Relaxed structures: Pm-3m MgPd(100) on P4/nmm BiOBr(001)

8 cells of MgPd(100) on 5 of BiOBr(001), with [01-1] along [120]; the film is strained by −1.2% and −1.2% in the plane and +2.2% along its normal. The learned potential PET-MAD placed the film on the substrate, for up to three pairs of terminations. DFT then relaxed up to 6 Å on each side of the interface, with the rest of the substrate held and the rest of the film rigid, and the same atoms of each slab alone.

The interface (30 Bi, 30 Br, 32 Mg, 30 O and 32 Pd atoms), relaxed in r2SCAN+rVV10:
154
Lattice="3.9257 7.8514 0 -7.8514 3.9257 0 0 0 50.4" pbc="T T F"
Br -5.892 3.93 7.601
Br -1.967 3.93 7.601
Br 1.959 3.93 7.601
Br -1.967 7.856 7.601
Br 1.959 7.856 7.601
Bi -0.006 1.962 9.194
Bi -3.932 5.888 9.194
Bi -0.006 5.888 9.194
Bi -3.932 9.814 9.194
Bi -0.006 9.814 9.194
O -0.003 0.003 10.436
O -1.966 1.964 10.436
O -3.929 3.929 10.436
O -0.003 3.929 10.436
O -5.891 5.89 10.436
O -1.966 5.89 10.436
O 1.96 5.89 10.436
O -3.928 7.854 10.436
O -0.003 7.854 10.436
O -1.966 9.815 10.436
Bi -5.891 3.929 11.681
Bi -1.965 3.929 11.681
Bi 1.96 3.929 11.681
Bi -1.966 7.854 11.681
Bi 1.96 7.854 11.681
Br -3.926 1.963 13.222
Br 0 1.963 13.222
Br -3.926 5.889 13.222
Br 0 5.889 13.222
Br -3.926 9.814 13.222
Br -5.889 3.926 15.775
Br -1.963 3.926 15.775
Br 1.963 3.926 15.775
Br -1.963 7.851 15.775
Br 1.963 7.851 15.775
Bi -3.926 1.963 17.323
Bi 0 1.963 17.323
Bi -3.926 5.889 17.323
Bi 0 5.889 17.323
Bi -3.926 9.814 17.323
O 0 0 18.572
O -1.963 1.963 18.572
O -3.926 3.926 18.572
O 0 3.926 18.572
O -5.889 5.889 18.572
O -1.963 5.889 18.572
O 1.963 5.889 18.572
O -3.926 7.851 18.572
O 0 7.851 18.572
O -1.963 9.814 18.572
Bi -5.889 3.926 19.82
Bi -1.963 3.926 19.82
Bi 1.963 3.926 19.82
Bi -1.963 7.851 19.82
Bi 1.963 7.851 19.82
Br -3.926 1.963 21.368
Br 0 1.963 21.368
Br -3.926 5.889 21.368
Br 0 5.889 21.368
Br -3.926 9.814 21.368
Br -5.889 3.926 23.921
Br -1.963 3.926 23.921
Br 1.963 3.926 23.921
Br -1.963 7.851 23.921
Br 1.963 7.851 23.921
Bi 0.005 1.964 25.448
Bi -3.925 5.884 25.449
Bi -0.002 5.888 25.446
Bi -3.926 9.821 25.449
Bi -0.006 9.814 25.449
O 0.003 0.009 26.709
O -1.964 1.964 26.695
O -3.928 3.918 26.712
O -0.003 3.921 26.696
O -5.879 5.888 26.709
O -1.968 5.891 26.697
O 1.966 5.888 26.694
O -3.925 7.853 26.694
O 0 7.855 26.695
O -1.97 9.819 26.712
Bi -5.888 3.927 27.944
Bi -1.963 3.918 27.921
Bi -5.88 7.854 27.917
Bi -1.97 7.851 27.923
Bi 1.96 7.86 27.919
Br -0.001 5.883 29.444
Br 0 2.002 29.547
Br -3.971 9.826 29.544
Br -3.881 5.904 29.568
Br 0.003 9.763 29.567
Pd -1.967 1.858 31.869
Pd 0.953 2.83 31.914
Pd -5.894 3.818 31.872
Pd -2.952 4.822 31.898
Pd 2.948 6.734 31.912
Pd -3.933 7.735 31.871
Pd -0.96 8.729 31.898
Pd -0.001 5.783 31.987
Mg -0.009 0.858 33.357
Mg -3.925 2.851 33.355
Mg -1.008 3.807 33.372
Mg 1.972 4.776 33.376
Mg -4.924 5.779 33.359
Mg -1.979 6.783 33.369
Mg 0.999 7.759 33.372
Mg -2.931 9.696 33.354
Pd 0.967 2.824 34.944
Pd -5.894 3.814 34.946
Pd -2.959 4.809 34.945
Pd -0.004 5.781 34.936
Pd 2.952 6.751 34.943
Pd -0.974 8.735 34.944
Pd -1.967 1.856 34.951
Pd -3.928 7.741 34.951
Mg -0.005 0.87 36.554
Mg -3.929 2.838 36.553
Mg -0.985 3.821 36.556
Mg 1.955 4.798 36.556
Mg -4.914 5.78 36.554
Mg -1.962 6.762 36.556
Mg 0.979 7.739 36.556
Mg -2.946 9.704 36.554
Pd -1.966 1.854 38.123
Pd 0.978 2.836 38.123
Pd -5.892 3.817 38.123
Pd -2.948 4.798 38.123
Pd -0.004 5.78 38.123
Pd 2.941 6.761 38.123
Pd -3.929 7.743 38.123
Pd -0.985 8.724 38.123
Mg -0.004 0.873 39.705
Mg -3.93 2.836 39.705
Mg -0.985 3.817 39.705
Mg 1.959 4.799 39.705
Mg -4.911 5.78 39.705
Mg -1.967 6.762 39.705
Mg 0.977 7.743 39.705
Mg -2.948 9.706 39.705
Pd -1.967 1.856 41.343
Pd 0.977 2.837 41.343
Pd -5.893 3.819 41.343
Pd -2.949 4.8 41.343
Pd -0.004 5.781 41.343
Pd 2.94 6.763 41.343
Pd -3.93 7.744 41.343
Pd -0.986 8.726 41.343
Mg -0.008 0.876 42.839
Mg -3.934 2.839 42.839
Mg -0.989 3.821 42.839
Mg 1.955 4.802 42.839
Mg -4.915 5.783 42.839
Mg -1.971 6.765 42.839
Mg 0.973 7.746 42.839
Mg -2.952 9.709 42.839

The strained slab of Pm-3m MgPd(100) alone (32 Mg and 32 Pd atoms), relaxed in r2SCAN+rVV10:
64
Lattice="3.9257 7.8514 0 -7.8514 3.9257 0 0 0 24" pbc="T T F"
Pd -1.963 1.852 6.406
Pd 0.978 2.833 6.406
Pd -5.892 3.817 6.407
Pd -2.946 4.8 6.406
Pd -0.004 5.781 6.406
Pd 2.943 6.763 6.406
Pd -3.925 7.741 6.406
Pd -0.984 8.722 6.406
Mg -0.002 0.873 7.868
Mg -3.927 2.835 7.863
Mg -0.983 3.817 7.865
Mg 1.961 4.798 7.862
Mg -4.909 5.78 7.866
Mg -1.965 6.761 7.869
Mg 0.979 7.742 7.866
Mg -2.946 9.705 7.866
Pd -1.966 1.854 9.517
Pd 0.98 2.836 9.517
Pd -5.89 3.816 9.516
Pd -2.947 4.797 9.517
Pd -0.001 5.779 9.517
Pd 2.942 6.76 9.517
Pd -3.929 7.743 9.517
Pd -0.983 8.724 9.517
Mg -0.002 0.872 11.146
Mg -3.928 2.835 11.147
Mg -0.983 3.816 11.147
Mg 1.961 4.798 11.147
Mg -4.909 5.779 11.147
Mg -1.965 6.761 11.146
Mg 0.979 7.742 11.147
Mg -2.946 9.705 11.147
Pd -1.965 1.853 12.752
Pd 0.979 2.835 12.752
Pd -5.891 3.816 12.752
Pd -2.946 4.798 12.752
Pd -0.002 5.779 12.752
Pd 2.942 6.76 12.752
Pd -3.928 7.742 12.752
Pd -0.984 8.723 12.752
Mg -0.003 0.872 14.333
Mg -3.928 2.835 14.333
Mg -0.984 3.817 14.333
Mg 1.96 4.798 14.333
Mg -4.91 5.779 14.333
Mg -1.965 6.761 14.333
Mg 0.979 7.742 14.333
Mg -2.947 9.705 14.333
Pd -1.966 1.855 15.972
Pd 0.979 2.836 15.972
Pd -5.891 3.818 15.972
Pd -2.947 4.799 15.972
Pd -0.003 5.781 15.972
Pd 2.941 6.762 15.972
Pd -3.929 7.744 15.972
Pd -0.984 8.725 15.972
Mg -0.006 0.876 17.468
Mg -3.932 2.838 17.468
Mg -0.988 3.82 17.468
Mg 1.956 4.801 17.468
Mg -4.914 5.783 17.468
Mg -1.969 6.764 17.468
Mg 0.975 7.746 17.468
Mg -2.951 9.708 17.468

The interface (30 Bi, 30 Br, 32 Mg, 30 O and 32 Pd atoms), relaxed in r2SCAN+rVV10:
154
Lattice="3.9257 7.8514 0 -7.8514 3.9257 0 0 0 50.4" pbc="T T F"
Br -5.892 3.93 7.461
Br -1.967 3.93 7.461
Br 1.959 3.93 7.461
Br -1.967 7.856 7.461
Br 1.959 7.856 7.461
Bi -0.006 1.962 9.055
Bi -3.932 5.888 9.055
Bi -0.006 5.888 9.055
Bi -3.932 9.814 9.055
Bi -0.006 9.814 9.055
O -0.003 0.003 10.296
O -1.966 1.964 10.296
O -3.929 3.929 10.296
O -0.003 3.929 10.296
O -5.891 5.89 10.296
O -1.966 5.89 10.296
O 1.96 5.89 10.296
O -3.928 7.854 10.296
O -0.003 7.854 10.296
O -1.966 9.815 10.296
Bi -5.891 3.929 11.542
Bi -1.965 3.929 11.542
Bi 1.96 3.929 11.542
Bi -1.966 7.854 11.542
Bi 1.96 7.854 11.542
Br -3.926 1.963 13.082
Br 0 1.963 13.082
Br -3.926 5.889 13.082
Br 0 5.889 13.082
Br -3.926 9.814 13.082
Br -5.889 3.926 15.635
Br -1.963 3.926 15.635
Br 1.963 3.926 15.635
Br -1.963 7.851 15.635
Br 1.963 7.851 15.635
Bi -3.926 1.963 17.183
Bi 0 1.963 17.183
Bi -3.926 5.889 17.183
Bi 0 5.889 17.183
Bi -3.926 9.814 17.183
O 0 0 18.432
O -1.963 1.963 18.432
O -3.926 3.926 18.432
O 0 3.926 18.432
O -5.889 5.889 18.432
O -1.963 5.889 18.432
O 1.963 5.889 18.432
O -3.926 7.851 18.432
O 0 7.851 18.432
O -1.963 9.814 18.432
Bi -5.889 3.926 19.68
Bi -1.963 3.926 19.68
Bi 1.963 3.926 19.68
Bi -1.963 7.851 19.68
Bi 1.963 7.851 19.68
Br -3.926 1.963 21.228
Br 0 1.963 21.228
Br -3.926 5.889 21.228
Br 0 5.889 21.228
Br -3.926 9.814 21.228
Br -5.889 3.926 23.781
Br -1.963 3.926 23.781
Br 1.963 3.926 23.781
Br -1.963 7.851 23.781
Br 1.963 7.851 23.781
Bi -3.924 1.965 25.279
Bi -0.001 1.966 25.279
Bi -3.924 5.888 25.279
Bi -0.002 5.888 25.279
Bi -3.925 9.816 25.276
O -5.888 5.889 26.548
O 0 7.852 26.548
O -0.003 0.005 26.553
O -1.973 1.967 26.558
O -3.922 3.935 26.558
O -0.003 3.916 26.558
O -1.954 5.886 26.559
O 1.96 5.887 26.552
O -3.921 7.849 26.552
O -1.959 9.82 26.553
Bi -5.893 3.929 27.723
Bi -1.963 3.926 27.729
Bi 1.962 7.848 27.722
Bi -5.884 7.852 27.722
Bi -1.962 7.857 27.722
Br -3.926 9.819 29.381
Br -0.025 1.909 29.536
Br 0.059 5.857 29.529
Br -3.896 5.955 29.542
Br -0.063 9.837 29.548
Mg -5.903 5.94 32.031
Mg -0.012 7.908 32.031
Mg -0.965 1.044 32.054
Mg -4.91 2.967 32.056
Mg 0.959 4.988 32.052
Mg -2.986 6.912 32.054
Mg -3.939 9.866 32.054
Mg -1.974 3.98 32.162
Pd -6.852 3.979 33.529
Pd 1.947 6.953 33.526
Pd -4.95 7.899 33.527
Pd -1.973 8.855 33.53
Pd -2.938 2.001 33.579
Pd 0.004 3.015 33.576
Pd -3.956 4.941 33.579
Pd -1.012 5.961 33.576
Mg -3.94 9.866 35.143
Mg -0.967 1.029 35.163
Mg -4.924 2.969 35.165
Mg -1.974 3.981 35.183
Mg 0.974 4.987 35.162
Mg -5.902 5.941 35.17
Mg -2.984 6.927 35.164
Mg -0.011 7.905 35.17
Pd -2.945 2.012 36.718
Pd -0.008 3.009 36.717
Pd -6.874 3.972 36.71
Pd -3.943 4.949 36.718
Pd -1.005 5.947 36.718
Pd 1.956 6.931 36.709
Pd -4.929 7.91 36.709
Pd -1.981 8.877 36.71
Mg -0.994 1.034 38.281
Mg -4.92 2.997 38.281
Mg -1.976 3.979 38.281
Mg 0.969 4.96 38.281
Mg -5.901 5.941 38.281
Mg -2.957 6.923 38.281
Mg -0.013 7.904 38.281
Mg -3.938 9.867 38.281
Pd -2.955 2.017 39.843
Pd -0.011 2.998 39.843
Pd -6.881 3.98 39.843
Pd -3.936 4.961 39.843
Pd -0.992 5.943 39.843
Pd 1.952 6.924 39.843
Pd -4.918 7.905 39.843
Pd -1.974 8.887 39.843
Mg -0.994 1.034 41.478
Mg -4.92 2.997 41.478
Mg -1.976 3.979 41.478
Mg 0.969 4.96 41.478
Mg -5.901 5.942 41.478
Mg -2.957 6.923 41.478
Mg -0.013 7.905 41.478
Mg -3.938 9.867 41.478
Pd -2.957 2.017 42.915
Pd -0.013 2.998 42.915
Pd -6.883 3.98 42.915
Pd -3.939 4.961 42.915
Pd -0.995 5.942 42.915
Pd 1.95 6.924 42.915
Pd -4.92 7.905 42.915
Pd -1.976 8.887 42.915

The strained slab of Pm-3m MgPd(100) alone (32 Mg and 32 Pd atoms), relaxed in r2SCAN+rVV10:
64
Lattice="3.9257 7.8514 0 -7.8514 3.9257 0 0 0 24" pbc="T T F"
Mg -0.995 1.036 6.509
Mg -4.92 2.999 6.509
Mg -1.976 3.98 6.509
Mg 0.968 4.961 6.509
Mg -5.902 5.942 6.509
Mg -2.958 6.925 6.509
Mg -0.013 7.906 6.509
Mg -3.939 9.869 6.509
Pd -2.958 2.017 8.006
Pd -0.013 2.998 8.007
Pd -6.883 3.98 8.007
Pd -3.938 4.961 8.007
Pd -0.995 5.943 8.007
Pd 1.95 6.924 8.007
Pd -4.921 7.906 8.006
Pd -1.976 8.887 8.007
Mg -0.995 1.035 9.659
Mg -4.92 2.998 9.659
Mg -1.976 3.979 9.659
Mg 0.968 4.961 9.659
Mg -5.901 5.942 9.659
Mg -2.958 6.924 9.659
Mg -0.013 7.905 9.659
Mg -3.939 9.867 9.659
Pd -2.958 2.016 11.229
Pd -0.013 2.997 11.229
Pd -6.883 3.979 11.229
Pd -3.939 4.96 11.229
Pd -0.995 5.941 11.229
Pd 1.95 6.923 11.229
Pd -4.92 7.904 11.229
Pd -1.976 8.886 11.229
Mg -0.995 1.034 12.837
Mg -4.921 2.996 12.837
Mg -1.976 3.978 12.837
Mg 0.968 4.959 12.837
Mg -5.902 5.941 12.837
Mg -2.958 6.922 12.837
Mg -0.014 7.904 12.837
Mg -3.939 9.866 12.837
Pd -2.956 2.016 14.4
Pd -0.012 2.998 14.4
Pd -6.882 3.979 14.4
Pd -3.937 4.96 14.4
Pd -0.993 5.942 14.4
Pd 1.951 6.923 14.4
Pd -4.919 7.905 14.4
Pd -1.975 8.886 14.4
Mg -0.995 1.034 16.035
Mg -4.921 2.997 16.035
Mg -1.977 3.978 16.035
Mg 0.968 4.96 16.035
Mg -5.902 5.941 16.035
Mg -2.958 6.922 16.035
Mg -0.014 7.904 16.035
Mg -3.94 9.867 16.035
Pd -2.958 2.016 17.471
Pd -0.014 2.997 17.471
Pd -6.884 3.979 17.471
Pd -3.94 4.96 17.471
Pd -0.996 5.942 17.471
Pd 1.949 6.923 17.471
Pd -4.921 7.905 17.471
Pd -1.977 8.886 17.471
